Relaxed crystal structures

Cs3Ag3P2 (R-3m), relaxed in r2SCAN+rVV10:
{"group": "R-3m", "cell": {"a": 6.299, "c": 21.46}, "sites": [["Cs", "3a", 0, 0, 0], ["Cs", "6c", 0, 0, 0.4073], ["Ag", "9d", 0.5, 0, 0.5], ["P", "6c", 0, 0, 0.2427]]}

AgP2 (P21/c), relaxed in r2SCAN+rVV10:
{"group": "P2_1/c", "cell": {"a": 6.195, "b": 5.055, "c": 7.802, "beta": 113.63}, "sites": [["Ag", "4e", 0.1388, 0.4508, 0.3986], ["P", "4e", 0.2754, 0.7699, 0.6985], ["P", "4e", 0.4104, 0.0955, 0.5831]]}

Cs2Ag3TlP2 (R-3m), relaxed in r2SCAN+rVV10:
{"group": "R-3m", "cell": {"a": 6.219, "c": 21.075}, "sites": [["Tl", "3a", 0, 0, 0], ["Cs", "6c", 0, 0, 0.4059], ["Ag", "9d", 0.5, 0, 0.5], ["P", "6c", 0, 0, 0.2449]]}

Ag3Tl3P2 (R-3m), relaxed in r2SCAN+rVV10:
{"group": "R-3m", "cell": {"a": 5.885, "c": 18.992}, "sites": [["Tl", "3a", 0, 0, 0], ["Tl", "6c", 0, 0, 0.4105], ["Ag", "9d", 0.5, 0, 0.5], ["P", "6c", 0, 0, 0.2595]]}

CsAg3Tl2P2 (R-3m), relaxed in r2SCAN+rVV10:
{"group": "R-3m", "cell": {"a": 5.975, "c": 19.949}, "sites": [["Cs", "3a", 0, 0, 0], ["Tl", "6c", 0, 0, 0.4109], ["Ag", "9d", 0.5, 0, 0.5], ["P", "6c", 0, 0, 0.254]]}

Ag5PTe4 (Cmc21), relaxed in r2SCAN+rVV10:
{"group": "Cmc2_1", "cell": {"a": 8.279, "b": 13.341, "c": 9.415}, "sites": [["P", "4a", 0, 0.3072, 0.13], ["Ag", "4a", 0.5, 0.3377, 0.1633], ["Ag", "8b", 0.183, 0.0464, 0.2883], ["Ag", "8b", 0.3228, 0.1026, 0.0016], ["Te", "4a", 0, 0.016, 0.0213], ["Te", "4a", 0.5, -0.0081, 0.2021], ["Te", "8b", 0.231, 0.2558, 0.2887]]}

Ag2HgP2 (Cmcm), relaxed in r2SCAN+rVV10:
{"group": "Cmcm", "cell": {"a": 3.223, "b": 11.569, "c": 11.443}, "sites": [["Ag", "4a", 0, 0, 0], ["Ag", "4c", 0, 0.2278, 0.25], ["Hg", "4c", 0, 0.4817, 0.25], ["P", "8f", 0, 0.2035, 0.0422]]}

Cs2Ag3TlP2 (R3m), relaxed in r2SCAN+rVV10:
{"group": "R3m", "cell": {"a": 6.125, "c": 20.846}, "sites": [["Cs", "3a", 0, 0, 0], ["Tl", "3a", 0, 0, 0.4035], ["Cs", "3a", 0, 0, 0.5896], ["Ag", "9b", 0.499, 0.501, 0.4981], ["P", "3a", 0, 0, 0.2461], ["P", "3a", 0, 0, 0.7505]]}

Ag2PbP2 (Cmcm), relaxed in r2SCAN+rVV10:
{"group": "Cmcm", "cell": {"a": 3.206, "b": 11.657, "c": 11.419}, "sites": [["Ag", "4a", 0, 0, 0], ["Ag", "4c", 0, 0.2233, 0.25], ["Pb", "4c", 0, 0.4727, 0.25], ["P", "8f", 0, 0.2028, 0.0421]]}

Ag2HgP2 (C2/m), relaxed in r2SCAN+rVV10:
{"group": "C2/m", "cell": {"a": 5.862, "b": 7.766, "c": 4.895, "beta": 110.53}, "sites": [["Hg", "2b", 0, 0.5, 0], ["Ag", "4f", 0.25, 0.25, 0.5], ["P", "4i", 0.1685, 0, 0.1903]]}

AgAuHgP2 (Cmcm), relaxed in r2SCAN+rVV10:
{"group": "Cmcm", "cell": {"a": 3.226, "b": 11.7, "c": 11.124}, "sites": [["Ag", "4a", 0, 0, 0], ["Au", "4c", 0, 0.2243, 0.25], ["Hg", "4c", 0, 0.4773, 0.25], ["P", "8f", 0, 0.2023, 0.0416]]}

AgAuHgP2 (Cmcm), relaxed in r2SCAN+rVV10:
{"group": "Cmcm", "cell": {"a": 3.232, "b": 11.242, "c": 11.579}, "sites": [["Au", "4a", 0, 0, 0], ["Ag", "4c", 0, 0.2261, 0.25], ["Hg", "4c", 0, 0.4834, 0.25], ["P", "8f", 0, 0.2032, 0.0434]]}
